Relaxed structures from a DFT study of these cases:
- tetrakis(dimethylamido)hafnium adsorbed on a full inhibitor layer of methanesulfonic acid (bound by MeSO3H → CH3SO3* + ½ H2; 5.7 per nm²) on bare Ru(0001)
- the reaction Hf(NMe2)4 → C8H23HfN4* + H* (by C-H scission; Hf(NMe2)4 = tetrakis(dimethylamido)hafnium) at a full inhibitor layer of methanesulfonic acid (bound by MeSO3H → CH3SO3* + ½ H2; 5.7 per nm²) on bare Ru(0001)
- the reaction Hf(NMe2)4 → Hf(NMe2)3* + NMe2* (Hf(NMe2)4 = tetrakis(dimethylamido)hafnium) at a full inhibitor layer of methanesulfonic acid (bound by MeSO3H → CH3SO3* + ½ H2; 5.7 per nm²) on bare Ru(0001)
- the reaction [CH3O3S]* + Hf(NMe2)4 → NMe2* + [CH3O3S]Hf(NMe2)3* (Hf(NMe2)4 = tetrakis(dimethylamido)hafnium) at a full inhibitor layer of methanesulfonic acid (bound by MeSO3H → CH3SO3* + ½ H2; 5.7 per nm²) on bare Ru(0001)
- tetrakis(dimethylamido)hafnium adsorbed on a full inhibitor layer of methanesulfonic acid (bound by MeSO3H → CH3SO3* + ½ H2; 5.7 per nm²), less one molecule per cell, on bare Ru(0001)
- the reaction Hf(NMe2)4 → C8H23HfN4* + H* (by C-H scission; Hf(NMe2)4 = tetrakis(dimethylamido)hafnium) at a full inhibitor layer of methanesulfonic acid (bound by MeSO3H → CH3SO3* + ½ H2; 5.7 per nm²), less one molecule per cell, on bare Ru(0001)
- the reaction [CH3O3S]* + Hf(NMe2)4 → NMe2* + [CH3O3S]Hf(NMe2)3* (Hf(NMe2)4 = tetrakis(dimethylamido)hafnium) at a full inhibitor layer of methanesulfonic acid (bound by MeSO3H → CH3SO3* + ½ H2; 5.7 per nm²), less one molecule per cell, on bare Ru(0001)
- the reaction Hf(NMe2)4 → Hf(NMe2)3* + NMe2* (Hf(NMe2)4 = tetrakis(dimethylamido)hafnium) at a full inhibitor layer of methanesulfonic acid (bound by MeSO3H → CH3SO3* + ½ H2; 5.7 per nm²), less one molecule per cell, on bare Ru(0001)

They can include metastable forms and reference structures, such as a clean host or a free molecule. Learned potentials proposed many of the starting structures, and made any amorphous part.

A slab (C16H48HfN4O24Ru100S8), relaxed in r2SCAN+rVV10 with the first 50 atoms held:
201
Lattice="13.485 0 0 -6.7425 11.6784 0 0 0 30" pbc="T T F"
Ru 0 1.557 6
Ru 2.697 1.557 6
Ru 5.394 1.557 6
Ru 8.091 1.557 6
Ru 10.788 1.557 6
Ru -1.349 3.893 6
Ru 1.348 3.893 6
Ru 4.045 3.893 6
Ru 6.742 3.893 6
Ru 9.439 3.893 6
Ru -2.697 6.229 6
Ru 0 6.229 6
Ru 2.697 6.229 6
Ru 5.394 6.229 6
Ru 8.091 6.229 6
Ru -4.046 8.564 6
Ru -1.349 8.564 6
Ru 1.348 8.564 6
Ru 4.045 8.564 6
Ru 6.742 8.564 6
Ru -5.394 10.9 6
Ru -2.697 10.9 6
Ru 0 10.9 6
Ru 2.697 10.9 6
Ru 5.394 10.9 6
Ru 1.348 0.779 8.126
Ru 4.045 0.779 8.126
Ru 6.742 0.779 8.126
Ru 9.439 0.779 8.126
Ru 12.136 0.779 8.126
Ru 0 3.114 8.126
Ru 2.697 3.114 8.126
Ru 5.394 3.114 8.126
Ru 8.091 3.114 8.126
Ru 10.788 3.114 8.126
Ru -1.349 5.45 8.126
Ru 1.348 5.45 8.126
Ru 4.045 5.45 8.126
Ru 6.742 5.45 8.126
Ru 9.439 5.45 8.126
Ru -2.697 7.786 8.126
Ru 0 7.786 8.126
Ru 2.697 7.786 8.126
Ru 5.394 7.786 8.126
Ru 8.091 7.786 8.126
Ru -4.046 10.121 8.126
Ru -1.349 10.121 8.126
Ru 1.348 10.121 8.126
Ru 4.045 10.121 8.126
Ru 6.742 10.121 8.126
Ru 1.348 3.89 10.247
Ru 9.44 3.895 10.246
Ru 5.393 10.9 10.248
Ru 2.702 1.549 10.259
Ru 0.004 1.555 10.261
Ru 5.392 1.553 10.27
Ru 8.093 1.554 10.263
Ru 10.783 1.558 10.262
Ru -1.35 3.899 10.264
Ru 4.05 3.892 10.254
Ru 6.744 3.891 10.263
Ru -2.694 6.234 10.259
Ru -0.011 6.228 10.263
Ru 2.699 6.226 10.254
Ru 5.398 6.228 10.255
Ru 8.095 6.228 10.251
Ru -4.038 8.564 10.271
Ru -1.355 8.567 10.263
Ru 1.347 8.566 10.263
Ru 4.05 8.565 10.253
Ru 6.744 8.561 10.257
Ru -5.387 10.902 10.263
Ru -2.689 10.899 10.264
Ru -0.005 10.892 10.258
Ru 2.692 10.9 10.26
Ru 1.35 0.78 12.299
Ru 4.061 0.759 12.32
Ru 6.732 0.757 12.296
Ru 9.44 0.778 12.3
Ru 12.144 0.773 12.282
Ru 0 3.126 12.283
Ru 2.701 3.123 12.267
Ru 5.397 3.115 12.293
Ru 8.106 3.124 12.291
Ru 10.776 3.123 12.289
Ru 1.349 5.437 12.273
Ru 4.048 5.438 12.284
Ru 6.767 5.449 12.296
Ru 9.434 5.444 12.256
Ru -1.376 5.457 12.318
Ru -2.694 7.788 12.329
Ru -0.002 7.798 12.297
Ru 2.706 7.782 12.276
Ru 5.393 7.79 12.289
Ru 8.102 7.776 12.29
Ru -4.024 10.121 12.307
Ru -1.346 10.119 12.281
Ru 1.329 10.115 12.302
Ru 4.056 10.115 12.28
Ru 6.737 10.127 12.273
O 2.714 3.038 14.39
O 1.365 5.543 14.42
O 2.617 7.664 14.439
O 6.839 10.078 14.412
O 3.951 10.155 14.436
O 9.47 0.607 14.51
O 1.455 0.921 14.498
O 6.733 0.906 14.477
O 12.189 0.926 14.456
O 8.005 3.021 14.466
O 10.875 3.003 14.458
O -0.156 3.106 14.456
O 5.551 3.051 14.495
O -1.5 5.531 14.522
O 4.202 5.461 14.468
H 9.044 5.52 14.462
O 6.653 5.558 14.492
O 5.348 7.64 14.475
O -2.63 7.709 14.543
O 0.181 7.697 14.466
O 8.063 7.945 14.456
O -4.185 10.051 14.507
O 1.484 10.179 14.493
O 3.892 0.88 14.569
S -1.351 2.343 14.85
S 1.393 6.952 14.848
S 2.678 1.648 14.88
S 6.771 2.323 14.873
S 5.393 6.224 14.869
S 8.048 9.364 14.86
S 2.734 10.859 14.871
S -2.397 6.441 15.244
C 9.548 5.613 15.436
H -1.373 10.005 15.461
H 9.738 4.618 15.829
H 8.917 6.218 16.083
H -0.211 9.023 16.337
C -0.911 9.846 16.45
C 2.578 1.889 16.626
C 6.822 2.316 16.634
C -1.358 2.353 16.609
C 5.376 6.227 16.633
O -1.911 6.653 16.623
C 1.443 6.891 16.598
C 7.908 9.339 16.608
C 2.808 10.795 16.631
H -0.341 10.764 16.676
H -3.264 10.934 16.677
H 1.782 2.615 16.78
H 6.946 8.88 16.829
H 7.75 1.832 16.931
H 11.163 1.974 16.944
H -1.213 3.384 16.928
H 2.234 6.193 16.867
H 2.897 9.748 16.914
H 3.696 11.342 16.943
H -0.545 1.719 16.957
H 5.963 1.754 16.999
H 3.529 2.299 16.959
H 6.809 3.349 16.978
H 5.203 5.206 16.97
H 0.476 6.555 16.971
H 6.34 6.592 16.984
H 4.572 6.883 16.961
H 1.651 7.889 16.976
H -4.753 8.758 17.025
H -5.561 10.366 16.964
H 1.897 11.226 17.04
H 2.367 0.948 17.124
N -1.893 9.572 17.473
C -2.757 10.711 17.625
H -2.188 11.619 17.903
H -1.356 4.837 18.345
H 9.975 5.157 18.332
H 8.245 5.503 18.298
H 0.412 4.823 18.387
H -3.502 10.549 18.412
Hf -2.084 7.852 18.584
C 9.183 5.708 18.845
C -0.493 5.156 18.931
N -4.003 7.121 18.904
H 7.457 7.728 19.065
N -0.528 6.578 19.15
H 1.554 6.77 19.503
C 8.424 7.828 19.589
H -4.829 8.892 19.669
H -1.105 10.705 19.688
H 9.063 5.269 19.85
H -0.509 4.594 19.88
C 0.581 6.991 19.979
H 0.54 8.064 20.174
N -2.011 8.937 20.338
H 8.268 7.446 20.61
C -1.439 10.231 20.611
H 0.587 6.472 20.951
H -2.156 10.907 21.107
H -0.569 10.157 21.287
H -2.765 7.276 21.386
C -2.357 8.272 21.578
H -1.48 8.15 22.234
H -3.109 8.837 22.152

A slab (C16H48HfN4O24Ru100S8), relaxed in r2SCAN+rVV10 with the first 50 atoms held:
201
Lattice="13.485 0 0 -6.7425 11.6784 0 0 0 30" pbc="T T F"
Ru 0 1.557 6
Ru 2.697 1.557 6
Ru 5.394 1.557 6
Ru 8.091 1.557 6
Ru 10.788 1.557 6
Ru -1.349 3.893 6
Ru 1.348 3.893 6
Ru 4.045 3.893 6
Ru 6.742 3.893 6
Ru 9.439 3.893 6
Ru -2.697 6.229 6
Ru 0 6.229 6
Ru 2.697 6.229 6
Ru 5.394 6.229 6
Ru 8.091 6.229 6
Ru -4.046 8.564 6
Ru -1.349 8.564 6
Ru 1.348 8.564 6
Ru 4.045 8.564 6
Ru 6.742 8.564 6
Ru -5.394 10.9 6
Ru -2.697 10.9 6
Ru 0 10.9 6
Ru 2.697 10.9 6
Ru 5.394 10.9 6
Ru 1.348 0.779 8.126
Ru 4.045 0.779 8.126
Ru 6.742 0.779 8.126
Ru 9.439 0.779 8.126
Ru 12.136 0.779 8.126
Ru 0 3.114 8.126
Ru 2.697 3.114 8.126
Ru 5.394 3.114 8.126
Ru 8.091 3.114 8.126
Ru 10.788 3.114 8.126
Ru -1.349 5.45 8.126
Ru 1.348 5.45 8.126
Ru 4.045 5.45 8.126
Ru 6.742 5.45 8.126
Ru 9.439 5.45 8.126
Ru -2.697 7.786 8.126
Ru 0 7.786 8.126
Ru 2.697 7.786 8.126
Ru 5.394 7.786 8.126
Ru 8.091 7.786 8.126
Ru -4.046 10.121 8.126
Ru -1.349 10.121 8.126
Ru 1.348 10.121 8.126
Ru 4.045 10.121 8.126
Ru 6.742 10.121 8.126
Ru 1.35 3.889 10.249
Ru 9.438 3.902 10.247
Ru -2.7 6.221 10.229
Ru -0.007 6.227 10.244
Ru -1.353 8.571 10.25
Ru 0.004 10.898 10.244
Ru 0 1.556 10.264
Ru 2.699 1.553 10.261
Ru 5.392 1.553 10.272
Ru 8.094 1.555 10.263
Ru 10.781 1.558 10.262
Ru -1.348 3.894 10.251
Ru 4.049 3.893 10.259
Ru 6.745 3.895 10.266
Ru 2.701 6.229 10.259
Ru 5.399 6.231 10.259
Ru 8.099 6.23 10.256
Ru -4.044 8.562 10.264
Ru 1.348 8.568 10.262
Ru 4.046 8.564 10.262
Ru 6.741 8.562 10.261
Ru -5.392 10.902 10.264
Ru -2.69 10.901 10.266
Ru 2.696 10.9 10.261
Ru 5.391 10.901 10.258
Ru 1.347 0.782 12.299
Ru 4.057 0.761 12.317
Ru 6.729 0.757 12.299
Ru 9.437 0.779 12.301
Ru 12.138 0.785 12.293
Ru -0.007 3.141 12.289
Ru 2.701 3.123 12.277
Ru 5.4 3.116 12.298
Ru 8.108 3.132 12.288
Ru 10.778 3.154 12.298
Ru 1.336 5.436 12.271
Ru 4.051 5.441 12.291
Ru -1.383 5.475 12.26
Ru 6.774 5.454 12.298
Ru 9.477 5.479 12.266
Ru -2.678 7.773 12.292
Ru -0.031 7.775 12.301
Ru 2.69 7.779 12.296
Ru 5.391 7.792 12.295
Ru 8.122 7.773 12.315
Ru -4.032 10.122 12.312
Ru -1.359 10.094 12.288
Ru 1.323 10.113 12.304
Ru 4.048 10.112 12.291
Ru 6.736 10.127 12.283
H -2.174 9.02 13.481
O 2.727 3.029 14.417
O 8.02 3.039 14.446
O 1.309 5.497 14.426
O 6.815 10.088 14.422
O 9.46 0.603 14.506
O 1.45 0.929 14.497
O 6.742 0.922 14.499
O 12.18 0.975 14.479
O 5.565 3.061 14.507
O 10.872 3.06 14.479
O -0.175 3.166 14.484
O 4.211 5.466 14.48
O 6.666 5.574 14.486
O 0.075 7.61 14.508
O 2.524 7.636 14.511
O 5.341 7.647 14.481
O 8.071 7.97 14.527
O 3.918 10.141 14.455
O 1.449 10.182 14.5
O 3.896 0.861 14.553
O -4.211 10.081 14.578
S 2.685 1.632 14.877
S 6.794 2.344 14.88
S -1.362 2.388 14.884
S 5.403 6.231 14.876
S 1.311 6.896 14.884
S 8.018 9.392 14.909
S 2.704 10.857 14.877
H 10.473 5.059 15.171
H -3.429 6.808 15.267
H 8.786 5.568 15.44
H -1.678 9.779 15.451
C 9.833 5.81 15.635
H -1.678 7.963 15.863
C -1.825 8.986 16.188
C 2.619 1.794 16.632
C -1.378 2.392 16.645
C 6.893 2.373 16.64
C 5.414 6.23 16.64
C 1.294 6.785 16.64
C 2.753 10.807 16.639
C 7.847 9.434 16.659
H 7.833 1.9 16.918
H 1.778 2.448 16.855
H 2.154 6.187 16.937
H 0.362 6.303 16.935
H 6.878 8.997 16.897
H 2.799 9.761 16.934
H -2.17 11.283 16.904
H -0.572 1.745 16.986
H 6.041 1.834 17.048
H 11.135 2.027 16.971
H 3.55 2.253 16.96
H -1.244 3.416 16.989
H 6.911 3.413 16.96
H 5.267 5.205 16.973
H 6.379 6.61 16.975
H 4.6 6.869 16.98
H 1.348 7.789 17.05
H -5.62 10.481 16.959
H 1.85 11.277 17.025
H 3.648 11.334 16.963
H 2.489 0.812 17.077
H -4.833 8.862 17.116
S 10.11 5.73 17.359
N -2.146 9.225 17.395
O -1.939 6.128 17.593
O 9.78 4.408 17.816
C -2.321 10.624 17.765
O 9.339 6.831 18.017
H 0.185 9.444 18.049
H -3.324 10.749 18.177
H -1.622 10.877 18.566
H 1.488 8.838 19.085
C 0.472 9.27 19.085
Hf -2.329 7.663 19.23
H 8.038 8.021 19.511
H 0.565 10.251 19.584
H -0.618 5.265 19.731
H -5.539 9.783 19.729
N -0.462 8.404 19.768
H -1.878 4.086 20.131
C -5.104 8.85 20.129
N -3.659 8.91 20.166
C -1.402 5.025 20.454
N -2.361 6.104 20.552
H -3.611 10.959 20.709
C -3.23 9.98 21.046
H 1.051 7.665 21.059
C 0.06 8.144 21.104
H 7.961 8.721 21.139
H -2.141 10.039 21.088
H 9.557 4.902 21.304
H -0.915 4.835 21.424
C 10.121 5.816 21.55
H 9.413 6.642 21.629
H -0.613 7.496 21.664
H 0.188 9.081 21.671
H -3.605 9.832 22.07
H -2.912 5.659 22.543

A slab (C8H24O24Ru100S8), relaxed in r2SCAN+rVV10 with the first 50 atoms held:
164
Lattice="13.485 0 0 -6.7425 11.6784 0 0 0 25" pbc="T T F"
Ru 0 1.557 6
Ru 2.697 1.557 6
Ru 5.394 1.557 6
Ru 8.091 1.557 6
Ru 10.788 1.557 6
Ru -1.349 3.893 6
Ru 1.348 3.893 6
Ru 4.045 3.893 6
Ru 6.742 3.893 6
Ru 9.439 3.893 6
Ru -2.697 6.229 6
Ru 0 6.229 6
Ru 2.697 6.229 6
Ru 5.394 6.229 6
Ru 8.091 6.229 6
Ru -4.046 8.564 6
Ru -1.349 8.564 6
Ru 1.348 8.564 6
Ru 4.045 8.564 6
Ru 6.742 8.564 6
Ru -5.394 10.9 6
Ru -2.697 10.9 6
Ru 0 10.9 6
Ru 2.697 10.9 6
Ru 5.394 10.9 6
Ru 1.348 0.779 8.126
Ru 4.045 0.779 8.126
Ru 6.742 0.779 8.126
Ru 9.439 0.779 8.126
Ru 12.136 0.779 8.126
Ru 0 3.114 8.126
Ru 2.697 3.114 8.126
Ru 5.394 3.114 8.126
Ru 8.091 3.114 8.126
Ru 10.788 3.114 8.126
Ru -1.349 5.45 8.126
Ru 1.348 5.45 8.126
Ru 4.045 5.45 8.126
Ru 6.742 5.45 8.126
Ru 9.439 5.45 8.126
Ru -2.697 7.786 8.126
Ru 0 7.786 8.126
Ru 2.697 7.786 8.126
Ru 5.394 7.786 8.126
Ru 8.091 7.786 8.126
Ru -4.046 10.121 8.126
Ru -1.349 10.121 8.126
Ru 1.348 10.121 8.126
Ru 4.045 10.121 8.126
Ru 6.742 10.121 8.126
Ru 9.442 3.899 10.246
Ru -2.695 6.232 10.246
Ru -1.355 8.571 10.247
Ru 0.003 1.554 10.266
Ru 2.7 1.553 10.263
Ru 5.395 1.555 10.267
Ru 8.097 1.553 10.259
Ru 10.787 1.553 10.262
Ru -1.346 3.895 10.251
Ru 1.351 3.89 10.255
Ru 4.047 3.894 10.263
Ru 6.743 3.893 10.257
Ru -0.002 6.228 10.255
Ru 2.698 6.228 10.27
Ru 5.395 6.23 10.261
Ru 8.097 6.226 10.256
Ru -4.043 8.562 10.256
Ru 1.347 8.562 10.268
Ru 4.043 8.561 10.268
Ru 6.742 8.562 10.264
Ru -5.391 10.901 10.264
Ru -2.689 10.9 10.257
Ru -0.002 10.892 10.254
Ru 2.696 10.897 10.261
Ru 5.395 10.897 10.261
Ru 1.353 0.776 12.302
Ru 4.064 0.759 12.302
Ru 6.738 0.763 12.298
Ru 9.444 0.773 12.299
Ru 12.147 0.776 12.298
Ru -0.005 3.13 12.291
Ru 2.701 3.122 12.288
Ru 5.402 3.116 12.299
Ru 8.108 3.122 12.27
Ru 10.785 3.129 12.282
Ru 1.334 5.437 12.285
Ru 4.048 5.442 12.303
Ru -1.371 5.468 12.264
Ru 6.763 5.452 12.285
Ru 9.467 5.464 12.28
Ru -2.684 7.782 12.268
Ru -0.043 7.787 12.299
Ru 2.683 7.777 12.315
Ru 5.388 7.79 12.3
Ru 8.118 7.773 12.296
Ru -4.008 10.106 12.303
Ru -1.353 10.106 12.272
Ru 1.326 10.113 12.302
Ru 4.054 10.11 12.292
Ru 6.749 10.121 12.294
O 2.735 3.002 14.436
O 8.044 3.047 14.386
O 10.86 3.028 14.413
O 1.215 5.524 14.434
O 6.684 5.566 14.429
O 3.923 10.127 14.443
O 6.915 10.062 14.434
O 9.475 0.594 14.494
O 3.936 0.846 14.477
O 1.489 0.887 14.496
O 6.77 0.935 14.473
O 12.19 0.962 14.47
O 5.591 3.066 14.5
O -0.187 3.152 14.465
O 4.227 5.475 14.487
O 2.445 7.637 14.539
O 5.364 7.642 14.475
O -0.014 7.651 14.461
O 8.12 7.919 14.458
O -4.104 9.999 14.494
O 1.454 10.185 14.472
H 9.306 5.703 14.718
H -2.429 5.257 14.812
S 2.727 1.593 14.868
S 6.831 2.357 14.866
S 12.105 2.379 14.874
S 5.438 6.224 14.872
S 1.203 6.927 14.896
S -5.366 9.333 14.883
S 2.71 10.848 14.869
H -2.933 6.963 15.062
C -3.209 5.915 15.19
C 2.758 1.669 16.625
C 6.989 2.402 16.612
C 12.037 2.43 16.623
C 5.531 6.198 16.628
C 1.08 6.846 16.644
C 8.048 9.329 16.632
C 2.746 10.779 16.626
H 7.92 1.893 16.854
H 11.059 2.054 16.916
H 3.636 2.247 16.904
H 7.101 3.443 16.91
H -1.373 3.475 16.939
H 5.331 5.178 16.949
H 0.129 6.36 16.883
H 6.544 6.492 16.912
H 7.053 8.979 16.903
H 2.809 9.729 16.903
H 2.821 0.656 17.015
H -0.639 1.811 17.007
H 1.853 2.175 16.953
S 10.111 5.583 16.956
H 1.929 6.272 17.012
H 4.781 6.882 17.019
H 1.086 7.864 17.028
H -4.68 8.637 17.008
H -5.295 10.354 16.967
H 1.833 11.23 17.008
H 3.632 11.313 16.963
H 6.129 1.908 17.059
O 9.475 4.274 17.068
O -1.987 5.601 17.433
O 9.285 6.673 17.476

A slab (C16H48HfN4O24Ru100S8), relaxed in r2SCAN+rVV10 with the first 50 atoms held:
201
Lattice="13.485 0 0 -6.7425 11.6784 0 0 0 30" pbc="T T F"
Ru 0 1.557 6
Ru 2.697 1.557 6
Ru 5.394 1.557 6
Ru 8.091 1.557 6
Ru 10.788 1.557 6
Ru -1.349 3.893 6
Ru 1.348 3.893 6
Ru 4.045 3.893 6
Ru 6.742 3.893 6
Ru 9.439 3.893 6
Ru -2.697 6.229 6
Ru 0 6.229 6
Ru 2.697 6.229 6
Ru 5.394 6.229 6
Ru 8.091 6.229 6
Ru -4.046 8.564 6
Ru -1.349 8.564 6
Ru 1.348 8.564 6
Ru 4.045 8.564 6
Ru 6.742 8.564 6
Ru -5.394 10.9 6
Ru -2.697 10.9 6
Ru 0 10.9 6
Ru 2.697 10.9 6
Ru 5.394 10.9 6
Ru 1.348 0.779 8.126
Ru 4.045 0.779 8.126
Ru 6.742 0.779 8.126
Ru 9.439 0.779 8.126
Ru 12.136 0.779 8.126
Ru 0 3.114 8.126
Ru 2.697 3.114 8.126
Ru 5.394 3.114 8.126
Ru 8.091 3.114 8.126
Ru 10.788 3.114 8.126
Ru -1.349 5.45 8.126
Ru 1.348 5.45 8.126
Ru 4.045 5.45 8.126
Ru 6.742 5.45 8.126
Ru 9.439 5.45 8.126
Ru -2.697 7.786 8.126
Ru 0 7.786 8.126
Ru 2.697 7.786 8.126
Ru 5.394 7.786 8.126
Ru 8.091 7.786 8.126
Ru -4.046 10.121 8.126
Ru -1.349 10.121 8.126
Ru 1.348 10.121 8.126
Ru 4.045 10.121 8.126
Ru 6.742 10.121 8.126
Ru -2.716 6.233 10.23
Ru -4.055 8.565 10.246
Ru -1.343 8.556 10.227
Ru 0.006 1.56 10.272
Ru 2.697 1.56 10.264
Ru 5.395 1.557 10.261
Ru 8.1 1.552 10.267
Ru 10.779 1.553 10.274
Ru -1.347 3.878 10.263
Ru 1.35 3.906 10.282
Ru 4.046 3.892 10.27
Ru 6.744 3.89 10.266
Ru 9.444 3.895 10.251
Ru 0.018 6.23 10.251
Ru 2.696 6.226 10.276
Ru 5.395 6.225 10.259
Ru 8.096 6.225 10.254
Ru 1.349 8.55 10.251
Ru 4.046 8.561 10.257
Ru 6.74 8.558 10.26
Ru -5.394 10.906 10.26
Ru -2.699 10.898 10.255
Ru 0.006 10.892 10.255
Ru 2.698 10.9 10.261
Ru 5.393 10.902 10.258
Ru -1.37 5.449 12.247
Ru 1.351 0.775 12.302
Ru 4.059 0.759 12.289
Ru 6.741 0.759 12.286
Ru 9.438 0.759 12.32
Ru 12.144 0.78 12.3
Ru 0.004 3.134 12.305
Ru 2.699 3.126 12.306
Ru 5.402 3.109 12.302
Ru 8.114 3.123 12.297
Ru 10.775 3.13 12.305
Ru 4.046 5.447 12.304
Ru 6.776 5.446 12.292
Ru 1.355 5.49 12.346
Ru 9.443 5.457 12.264
Ru -2.646 7.782 12.28
Ru -0.082 7.766 12.325
Ru 2.681 7.779 12.277
Ru 5.385 7.783 12.292
Ru 8.129 7.764 12.305
Ru -4.029 10.111 12.295
Ru -1.344 10.117 12.26
Ru 1.333 10.087 12.293
Ru 4.053 10.1 12.29
Ru 6.744 10.118 12.276
N -1.443 7.694 13.99
H -1.314 5.531 14.222
H -1.412 9.802 14.405
O 6.867 10.041 14.392
O 9.446 0.5 14.547
O 1.483 0.849 14.511
O 3.942 0.782 14.457
O 6.743 0.871 14.456
O 12.182 0.981 14.488
O 2.753 2.939 14.487
O 5.568 3.018 14.523
O 8.02 2.987 14.477
O 10.898 3.085 14.5
O -0.142 3.155 14.51
O 4.253 5.464 14.478
O 6.701 5.561 14.456
O 5.368 7.639 14.469
O 8.128 7.92 14.512
O -4.156 10.029 14.502
O 1.47 10.052 14.459
O 3.929 10.058 14.454
O 1.206 5.926 14.648
C -1.701 6.455 14.727
S 2.738 1.519 14.879
S 6.792 2.283 14.88
S -1.345 2.392 14.899
S 5.453 6.228 14.875
H -2.771 6.345 14.923
C -1.39 8.819 14.921
S 8.076 9.347 14.882
S 2.702 10.746 14.894
H -0.456 8.789 15.491
H -2.251 8.803 15.594
H -1.156 6.427 15.67
O 2.728 7.362 15.946
S 1.714 6.339 15.951
H 3.119 4.477 16.141
H 10.047 4.647 16.14
C 2.818 1.484 16.641
C 6.856 2.213 16.64
C 5.525 6.233 16.633
C 7.911 9.455 16.625
C 2.682 10.618 16.644
C -1.354 2.381 16.661
H 1.455 4.162 16.689
C 2.291 4.86 16.73
O 0.572 6.738 16.845
H 2.978 0.449 16.939
H 7.819 1.783 16.908
H 3.657 2.106 16.948
H 8.508 5.006 16.94
H 6.492 6.651 16.912
H 6.929 9.048 16.865
H 2.602 9.557 16.881
H -5.546 10.514 16.874
H 6.041 1.58 16.987
H -0.498 1.798 16.993
H 1.889 1.874 17.049
H 11.203 1.911 16.982
H 6.775 3.224 17.035
H -1.299 3.412 17.016
H 5.442 5.203 16.976
H 4.697 6.837 16.998
H 3.606 11.045 17.031
H 1.808 11.154 17.013
C 9.558 4.766 17.105
H -4.781 8.881 17.1
O -3.544 7.322 17.272
H -0.877 9.64 17.582
H 9.651 3.86 17.701
H 2.568 5.074 17.761
H -2.607 9.731 17.94
O -1.741 5.855 17.978
S -3.229 6.119 18.019
C -1.607 9.713 18.399
H 3.539 8.418 18.585
H 2.87 6.793 18.757
Hf -0.148 7.183 18.809
H -1.439 10.685 18.893
C 2.865 7.793 19.194
N 1.524 8.33 19.265
N -1.463 8.618 19.329
O 9.731 6.037 19.36
H 2.217 10.33 19.414
H -1.185 4.337 19.608
C 1.56 9.612 19.934
H 0.562 10.041 20.002
H -3.411 8.755 20.124
H 3.323 7.714 20.193
N 0.118 5.835 20.314
H 0.21 3.734 20.535
C -0.534 4.542 20.454
C -2.363 8.734 20.454
H 1.959 9.523 20.959
H -2.166 9.656 21.023
H -2.25 7.88 21.122
H -1.147 4.506 21.365
H 1.433 7.049 21.421
C 0.966 6.068 21.472
H 1.759 5.308 21.55
H 0.382 6.014 22.401
